Relaxed structures from a DFT study of these cases:
- interstitial H in W (Pm-3n)
- a neutral W vacancy in W (Pm-3n); the lowest of the inequivalent W sites
- H trapped at a vacancy in W (Pm-3n); the lowest of the inequivalent W sites
- H migration by the interstitial mechanism in W (Pm-3n)

They can include metastable forms, forms that only their symmetry keeps from distorting, and reference structures, such as a clean host or a free molecule. Many lattices were held, and may come from another functional. Learned potentials proposed many of the starting structures, and made any amorphous part.

A supercell (1 H and 128 W atoms), relaxed in r2SCAN:
129
Lattice="10.1211 0 10.1211 0 10.1211 10.1211 -10.1211 0 10.1211" pbc="T T T"
W -1.265 -0.001 2.53
W -0.004 2.528 3.796
W -0.001 -0.001 5.061
W -2.53 1.267 5.06
W 2.528 1.265 5.063
W 0 5.06 5.061
W 0 2.53 6.325
W -3.796 -0.001 7.59
W -1.263 -0.001 7.59
W 1.265 0 7.59
W 3.797 -0.001 7.591
W 6.324 -0.001 7.591
W -2.529 2.53 7.591
W 2.53 2.53 7.59
W -1.265 5.06 7.591
W 1.263 5.059 7.591
W -5.052 2.526 8.852
W 0.001 2.531 8.854
W 5.06 2.53 8.858
W -0.001 7.59 8.855
W 0.003 -0.001 10.119
W 5.061 0 10.12
W 10.119 0 10.121
W -7.602 1.253 10.11
W -2.521 1.262 10.118
W 2.531 1.265 10.121
W 7.59 1.266 10.122
W -2.526 3.794 10.12
W 2.531 3.793 10.12
W 0 5.061 10.12
W 5.059 5.059 10.121
W -2.532 6.326 10.121
W 2.53 6.324 10.121
W -5.005 2.491 11.385
W 0.004 2.531 11.384
W 5.061 2.53 11.387
W -0.001 7.59 11.385
H -6.523 3.602 11.583
W 2.531 2.531 12.65
W 1.264 5.061 12.649
W 1.266 0.002 12.65
W 3.798 0.003 12.65
W 6.325 0.002 12.65
W -7.604 2.516 12.665
W -2.521 2.528 12.653
W 7.591 2.531 12.651
W -6.325 5.118 12.691
W -3.792 5.067 12.654
W -1.264 5.061 12.65
W 3.795 5.061 12.651
W 6.322 5.059 12.651
W -2.531 7.592 12.651
W 2.53 7.59 12.651
W 1.263 10.118 12.652
W -5.048 2.518 13.929
W 0.002 2.531 13.914
W 5.061 2.531 13.916
W -5.059 7.601 13.92
W -0.001 7.591 13.915
W 5.059 7.59 13.917
W 0 0 15.181
W 5.061 0.003 15.182
W -2.529 1.266 15.183
W 2.531 1.268 15.179
W -7.591 3.794 15.182
W -2.529 3.795 15.183
W 2.53 3.796 15.178
W 7.59 3.795 15.181
W -5.059 5.061 15.187
W -0.001 5.061 15.178
W 5.06 5.061 15.181
W -7.592 6.33 15.188
W -2.531 6.327 15.182
W 2.53 6.327 15.18
W 7.59 6.326 15.182
W -2.531 8.856 15.181
W 2.53 8.854 15.181
W 5.06 10.119 15.182
W -0.002 2.53 16.445
W 5.06 2.532 16.446
W -5.06 7.592 16.448
W -0.001 7.591 16.445
W 5.06 7.59 16.447
W -5.061 2.531 16.451
W -1.265 0 17.711
W -2.532 2.529 17.712
W 2.529 2.527 17.703
W -6.326 5.06 17.714
W -3.798 5.06 17.712
W -1.267 5.06 17.71
W 1.26 5.063 17.702
W 3.796 5.061 17.707
W 6.324 5.06 17.713
W -7.592 7.59 17.713
W -2.53 7.591 17.711
W 2.53 7.59 17.71
W 7.59 7.59 17.712
W -6.324 10.119 17.71
W -0.007 2.53 18.973
W -5.061 7.59 18.978
W -0.001 7.591 18.976
W 5.06 7.59 18.977
W -2.533 3.793 20.242
W 2.491 3.796 20.184
W -0.007 5.062 20.24
W 5.065 5.065 20.237
W -2.532 6.325 20.242
W 2.526 6.33 20.235
W -7.591 8.851 20.24
W -2.529 8.853 20.242
W 2.532 8.855 20.241
W 7.59 8.854 20.242
W -5.059 10.115 20.241
W -0.001 2.53 21.507
W -5.061 7.588 21.508
W -0.002 7.593 21.506
W 5.062 7.596 21.507
W -1.269 5.062 22.771
W 1.251 5.071 22.783
W -2.531 7.589 22.773
W 2.527 7.6 22.774
W -6.325 10.119 22.772
W -3.793 10.114 22.773
W -1.262 10.119 22.772
W -0.001 7.593 24.037
W -2.53 8.855 25.302
W 2.53 8.857 25.304
W 0 7.591 26.567
W 1.264 10.12 27.831

A supercell (1 H and 128 W atoms), relaxed in r2SCAN:
129
Lattice="10.1211 0 10.1211 0 10.1211 10.1211 -10.1211 0 10.1211" pbc="T T T"
W -0.006 2.529 3.804
W -2.532 1.264 5.063
W 2.531 1.264 5.069
W -0.001 5.06 5.061
W 0.001 2.53 6.33
W 1.264 0 7.592
W 3.797 0 7.591
W 6.325 0 7.591
W -2.528 2.529 7.591
W 2.531 2.529 7.595
W -1.264 5.06 7.591
W 1.264 5.059 7.592
W -5.048 2.53 8.852
W 0.001 2.529 8.859
W 5.059 2.53 8.857
W 0.001 7.59 8.854
W -0.001 0 10.121
W 5.058 -0.001 10.121
W -7.546 1.231 10.075
W -2.527 1.266 10.122
W 2.528 1.268 10.122
W 7.58 1.262 10.12
W -2.527 3.793 10.122
W 2.528 3.792 10.122
W -5.055 5.063 10.118
W -0.001 5.059 10.121
W 5.058 5.06 10.121
W -2.53 6.325 10.121
W 2.528 6.319 10.12
W 0.001 10.119 10.12
H -8.4 2.53 11.092
W -5.057 2.53 11.388
W -0.002 2.53 11.388
W 5.053 2.529 11.386
W -0.001 7.588 11.384
W 2.53 7.588 12.65
W 1.262 -0.001 12.652
W 3.793 -0.001 12.651
W -7.575 2.53 12.704
W -2.53 2.529 12.651
W 2.527 2.53 12.652
W 7.572 2.53 12.659
W -6.327 5.064 12.652
W -3.799 5.06 12.651
W -1.267 5.06 12.651
W 1.262 5.059 12.652
W 3.793 5.06 12.651
W 6.321 5.061 12.652
W -2.531 7.589 12.651
W -1.269 10.115 12.653
W 1.261 10.109 12.655
W -5.054 2.53 13.92
W -0.001 2.529 13.919
W 5.055 2.53 13.916
W -5.061 7.59 13.915
W -0.001 7.589 13.915
W 5.06 7.59 13.915
W -0.001 0 15.181
W -2.53 1.265 15.182
W 2.529 1.266 15.18
W -7.59 3.795 15.191
W -2.53 3.794 15.182
W 2.529 3.793 15.18
W 7.59 3.794 15.184
W -5.061 5.06 15.182
W -0.001 5.059 15.181
W 5.06 5.061 15.179
W -7.592 6.327 15.183
W -2.53 6.325 15.181
W 2.528 6.326 15.18
W 7.59 6.327 15.182
W -2.531 8.853 15.181
W 2.529 8.853 15.183
W -5.061 10.119 15.179
W -0.001 10.119 15.183
W 5.061 10.12 15.182
W -5.06 2.529 16.449
W 0 2.53 16.45
W 5.062 2.529 16.446
W -5.06 7.59 16.445
W -0.001 7.59 16.444
W 5.061 7.59 16.445
W -2.533 2.529 17.713
W 2.533 2.53 17.705
W -6.325 5.058 17.712
W -3.796 5.059 17.712
W -1.264 5.06 17.714
W 1.265 5.062 17.709
W 3.798 5.063 17.705
W 6.327 5.06 17.71
W -7.59 7.588 17.709
W -2.53 7.589 17.712
W 2.53 7.592 17.709
W 7.591 7.591 17.712
W -6.323 10.117 17.705
W -3.794 10.12 17.71
W -1.263 10.12 17.712
W -0.016 2.529 18.974
W -5.06 7.588 18.975
W 0.001 7.59 18.975
W 5.061 7.592 18.975
W -2.542 3.798 20.241
W 2.575 3.829 20.196
W 0.001 5.062 20.241
W -2.531 6.327 20.242
W 2.53 6.342 20.236
W -7.591 8.838 20.236
W -2.53 8.855 20.242
W 2.529 8.862 20.242
W 7.59 8.853 20.242
W -5.055 10.117 20.239
W -0.092 2.531 21.519
W -5.061 7.589 21.506
W 0 7.591 21.505
W 5.06 7.591 21.506
W -1.269 5.066 22.774
W 1.261 5.07 22.776
W -2.531 7.591 22.772
W 2.529 7.592 22.771
W -6.327 10.116 22.774
W -3.799 10.12 22.772
W -1.267 10.12 22.772
W 6.321 10.118 22.773
W -0.001 7.591 24.036
W -2.53 8.854 25.303
W 2.528 8.854 25.301
W -0.001 7.59 26.566
W -1.264 10.12 27.834
W 1.265 10.118 27.83

A supercell (1 H and 128 W atoms), relaxed in r2SCAN:
129
Lattice="10.1211 0 10.1211 0 10.1211 10.1211 -10.1211 0 10.1211" pbc="T T T"
W -1.264 0 2.529
W 1.265 0 2.529
W -0.002 2.53 3.796
W -5.061 0 5.06
W 0 0 5.06
W 5.061 0 5.06
W -2.531 1.265 5.06
W 2.53 1.266 5.06
W -0.005 5.06 5.075
W -0.001 2.529 6.327
W -3.796 0 7.591
W -1.265 0 7.591
W 1.264 0.002 7.589
W 3.796 0.002 7.589
W 6.325 0 7.591
W -2.531 2.53 7.591
W 2.53 2.531 7.593
W -1.265 5.06 7.595
W 1.265 5.06 7.597
W -5.061 2.529 8.855
W -0.002 2.531 8.856
W 5.062 2.531 8.856
W -0.002 7.59 8.856
W -0.001 0.001 10.12
W 5.061 0.001 10.12
W -7.591 1.251 10.119
W -2.53 1.266 10.122
W 2.53 1.272 10.12
W 7.59 1.266 10.122
W -2.531 3.795 10.122
W 2.53 3.796 10.122
W -5.05 5.06 10.121
W 0 5.06 10.123
W 5.061 5.06 10.123
W -2.531 6.326 10.122
W 2.53 6.324 10.122
W -0.001 10.12 10.12
W -5.062 2.532 11.386
W -0.001 2.529 11.386
W 5.061 2.529 11.386
W -0.001 7.592 11.386
W -6.326 0 12.65
W -3.797 0 12.65
W -1.265 0 12.65
W 1.265 0 12.65
W 3.795 0 12.65
W 6.325 0 12.65
W 2.53 2.53 12.649
W 1.266 5.061 12.65
W 3.794 5.06 12.65
W 2.53 7.591 12.649
W -7.591 2.52 12.651
W -2.53 2.53 12.652
W 7.589 2.53 12.652
W -6.293 5.06 12.712
W -3.782 5.061 12.653
W -1.259 5.06 12.652
W 6.319 5.061 12.652
W -2.529 7.591 12.652
W -5.059 2.53 13.917
W 0 2.529 13.916
W 5.06 2.529 13.916
W -5.06 7.591 13.917
W 0 7.592 13.916
W 5.06 7.592 13.916
W 0 0 15.181
W -2.53 1.265 15.181
W 2.53 1.266 15.178
W -7.591 3.791 15.192
W -2.529 3.794 15.183
W 2.53 3.795 15.175
W 7.589 3.794 15.183
W -5.056 5.06 15.196
W 0 5.06 15.179
W 5.06 5.06 15.18
W -7.591 6.33 15.192
W -2.529 6.327 15.183
W 2.53 6.326 15.175
W 7.589 6.327 15.183
W -2.53 8.856 15.181
W 2.53 8.855 15.177
W -5.06 2.529 16.448
W -0.001 2.529 16.445
W 5.062 2.529 16.445
W -5.06 7.592 16.448
W -0.001 7.592 16.445
W 5.062 7.592 16.445
W -1.265 0 17.712
W -2.53 2.53 17.712
W 2.53 2.525 17.698
W -6.326 5.061 17.718
W -3.797 5.06 17.716
W -1.265 5.061 17.712
W 1.26 5.06 17.701
W 3.8 5.06 17.701
W 6.325 5.06 17.712
W -7.591 7.59 17.714
W -2.53 7.591 17.712
W 2.53 7.596 17.698
W 7.59 7.591 17.712
W -6.325 10.119 17.71
W 0 2.529 18.976
W -5.059 7.59 18.977
W 0 7.592 18.976
W 5.061 7.592 18.976
W -2.53 3.795 20.243
W 2.53 3.762 20.18
W -0.01 5.06 20.242
W -2.53 6.326 20.243
W 2.53 6.359 20.181
W -7.591 8.849 20.241
W -2.531 8.855 20.243
W 2.53 8.87 20.24
W 7.591 8.855 20.243
W -5.06 10.12 20.241
W 0.001 2.532 21.507
H 2.53 5.06 21.507
W -5.06 7.592 21.507
W 0.001 7.589 21.507
W 5.059 7.589 21.507
W -1.279 5.06 22.774
W 1.232 5.061 22.834
W -2.531 7.591 22.773
W 2.53 7.601 22.772
W -0.001 7.591 24.038
W -2.531 8.856 25.302
W 2.53 8.855 25.303
W -0.001 7.592 26.569
W 1.264 10.119 27.831

A supercell (1 H and 127 W atoms), relaxed in r2SCAN:
128
Lattice="10.1211 0 10.1211 0 10.1211 10.1211 -10.1211 0 10.1211" pbc="T T T"
W 0.043 0 0.058
H 1.292 1.058 3.553
W -0.007 2.533 3.797
W -5.045 0 5.053
W 5.048 0.001 5.063
W -2.51 1.269 5.059
W 2.539 1.27 5.062
W 0.002 2.528 6.337
W -6.322 -0.001 7.588
W -3.79 0 7.586
W 1.271 0 7.582
W 3.801 0 7.596
W 6.331 0 7.595
W -2.526 2.528 7.59
W 2.534 2.529 7.59
W -1.264 5.061 7.59
W 1.265 5.061 7.591
W 0.005 7.596 8.849
W -5.059 2.531 8.854
W 0.002 2.529 8.861
W 5.068 2.529 8.858
W -5.069 0.001 10.117
W -0.003 0 10.122
W 5.077 0 10.13
W -7.583 1.276 10.127
W -2.538 1.265 10.126
W 2.536 1.264 10.121
W 7.612 1.268 10.122
W -2.535 3.794 10.122
W 2.53 3.791 10.123
W -5.062 5.061 10.122
W -0.002 5.062 10.12
W 5.058 5.061 10.123
W -2.529 6.326 10.12
W 2.526 6.318 10.126
W -5.076 2.529 11.384
W -0.004 2.532 11.389
W 5.072 2.525 11.388
W -0.006 7.594 11.38
W -7.621 2.493 12.645
W -1.133 10.111 12.643
W -3.884 0 12.651
W -1.299 0 12.652
W 1.265 0.001 12.651
W 3.827 0 12.652
W 6.413 0.001 12.651
W -2.546 2.522 12.651
W 2.534 2.529 12.651
W 7.604 2.533 12.652
W -6.327 5.055 12.651
W -3.8 5.056 12.651
W -1.268 5.058 12.651
W 1.263 5.073 12.651
W 3.795 5.066 12.651
W 6.32 5.065 12.651
W -2.521 7.587 12.652
W 2.489 7.649 12.652
W -5.078 2.527 13.918
W -0.004 2.531 13.912
W 5.071 2.524 13.915
W -5.051 7.596 13.915
W -0.007 7.595 13.925
W 5.041 7.593 13.918
W 0.032 10.114 15.14
W -0.004 0 15.181
W -2.539 1.265 15.176
W 2.535 1.262 15.182
W -7.59 3.808 15.18
W -2.535 3.793 15.18
W 2.53 3.788 15.18
W 7.591 3.798 15.182
W -5.063 5.061 15.179
W -0.002 5.061 15.18
W 5.058 5.06 15.179
W 10.118 5.06 15.18
W -7.593 6.332 15.181
W -2.531 6.325 15.182
W 2.526 6.313 15.175
W 7.585 6.329 15.181
W 2.539 8.836 15.188
W -2.512 8.853 15.182
W -5.06 2.53 16.449
W 0.002 2.528 16.44
W 5.067 2.527 16.445
W -5.055 7.592 16.446
W 5.061 7.59 16.448
W 0.004 7.595 16.455
W -1.264 0 17.718
W 1.267 0 17.725
W -2.527 2.528 17.711
W 2.533 2.529 17.713
W -6.325 5.06 17.712
W -3.795 5.059 17.712
W -1.264 5.06 17.711
W 1.265 5.059 17.711
W 3.797 5.06 17.712
W 6.326 5.061 17.711
W -7.588 7.59 17.714
W -2.527 7.592 17.711
W 2.533 7.589 17.712
W 7.594 7.593 17.713
W -1.263 10.12 17.706
W 0.005 2.525 18.965
W -5.061 7.59 18.977
W 0.001 7.593 18.982
W 5.067 7.593 18.979
W -2.529 3.796 20.241
W 2.529 3.805 20.246
W -0.002 5.061 20.24
W -2.536 6.328 20.243
W 2.529 6.332 20.244
W -7.583 8.848 20.246
W -2.539 8.856 20.247
W 2.535 8.859 20.243
W 7.612 8.854 20.243
W -0.007 2.536 21.489
W -5.08 7.593 21.507
W -0.004 7.591 21.511
W 5.07 7.596 21.509
W -1.27 5.066 22.773
W 1.259 5.053 22.772
W -2.547 7.6 22.772
W 2.533 7.593 22.773
W -6.462 10.113 22.763
W -0.005 7.591 24.035
W -2.54 8.856 25.297
W 2.535 8.858 25.304
W 0.001 7.593 26.564

A supercell (1 H and 127 W atoms), relaxed in r2SCAN:
128
Lattice="10.1211 0 10.1211 0 10.1211 10.1211 -10.1211 0 10.1211" pbc="T T T"
W 0.043 0 0.056
W -1.118 0.001 2.533
H 2.062 0.807 3.254
W -0.013 2.532 3.803
W -5.047 -0.001 5.053
W -2.515 1.268 5.061
W 2.528 1.266 5.073
W 0.003 2.526 6.336
W -6.324 -0.001 7.587
W -3.792 -0.001 7.586
W 1.269 0.001 7.584
W 3.801 0.002 7.594
W 6.33 -0.001 7.594
W -2.529 2.528 7.592
W 2.531 2.533 7.597
W -1.265 5.06 7.591
W 1.264 5.061 7.591
W 0.005 7.595 8.848
W -5.061 2.53 8.855
W 0.001 2.528 8.862
W 5.067 2.529 8.859
W -5.067 -0.001 10.117
W -0.002 0.001 10.124
W 5.078 0 10.129
W -7.582 1.277 10.12
W -2.538 1.265 10.127
W 2.536 1.264 10.123
W 7.613 1.268 10.124
W -2.534 3.794 10.122
W 2.53 3.791 10.126
W -5.062 5.06 10.123
W -0.002 5.063 10.121
W 5.059 5.06 10.123
W -2.529 6.326 10.121
W 2.527 6.319 10.126
W -5.075 2.528 11.384
W -0.003 2.533 11.39
W 5.072 2.525 11.388
W -0.006 7.598 11.379
W -7.623 2.505 12.637
W -6.326 5.06 12.65
W -3.875 0 12.651
W -1.293 0.001 12.652
W 1.268 0.002 12.652
W 3.832 0 12.651
W 6.415 0.001 12.653
W -2.545 2.523 12.651
W 2.535 2.528 12.652
W 7.602 2.531 12.653
W -3.8 5.057 12.652
W -1.268 5.06 12.652
W 1.263 5.073 12.652
W 3.795 5.066 12.652
W 6.321 5.064 12.652
W -2.52 7.588 12.652
W 2.489 7.643 12.651
W -5.076 2.525 13.919
W -0.004 2.532 13.914
W 5.069 2.524 13.915
W -5.051 7.596 13.915
W -0.007 7.6 13.926
W 5.042 7.593 13.917
W 0.019 10.116 15.146
W -0.005 0 15.181
W -2.54 1.264 15.177
W 2.534 1.261 15.182
W -7.598 3.799 15.176
W -2.536 3.793 15.181
W 2.529 3.788 15.18
W 7.589 3.796 15.184
W -5.064 5.058 15.179
W -0.003 5.062 15.181
W 5.057 5.06 15.18
W 10.117 5.059 15.18
W -7.593 6.328 15.179
W -2.533 6.324 15.183
W 2.525 6.314 15.177
W 7.585 6.327 15.181
W 2.53 8.835 15.188
W -2.515 8.852 15.18
W 5.047 10.119 15.18
W -5.064 2.528 16.449
W 0 2.527 16.443
W 5.065 2.527 16.445
W -5.056 7.591 16.445
W 5.059 7.59 16.447
W 0.002 7.591 16.457
W -2.528 2.526 17.712
W 2.532 2.529 17.711
W -6.325 5.059 17.711
W -3.796 5.058 17.711
W -1.265 5.059 17.712
W 1.264 5.06 17.711
W 3.797 5.059 17.712
W 6.325 5.06 17.712
W -7.588 7.589 17.712
W -2.528 7.591 17.712
W 2.533 7.59 17.713
W 7.594 7.593 17.713
W -1.265 10.12 17.709
W 0.005 2.524 18.97
W -5.061 7.588 18.976
W 0.002 7.593 18.982
W 5.067 7.593 18.979
W -2.53 3.796 20.241
W 2.526 3.806 20.246
W -0.003 5.06 20.241
W -2.536 6.327 20.243
W 2.53 6.333 20.244
W -7.584 8.848 20.24
W -2.537 8.855 20.247
W 2.536 8.859 20.242
W 7.614 8.854 20.246
W -0.006 2.531 21.5
W -5.078 7.592 21.506
W -0.003 7.592 21.511
W 5.072 7.597 21.508
W -6.456 10.091 22.748
W -1.27 5.064 22.772
W 1.261 5.055 22.771
W -2.546 7.599 22.773
W 2.534 7.595 22.773
W -0.004 7.592 24.035
W -2.541 8.856 25.298
W 2.534 8.855 25.304
W 0.001 7.592 26.564
W -1.264 10.12 27.839
W 1.266 10.12 27.844
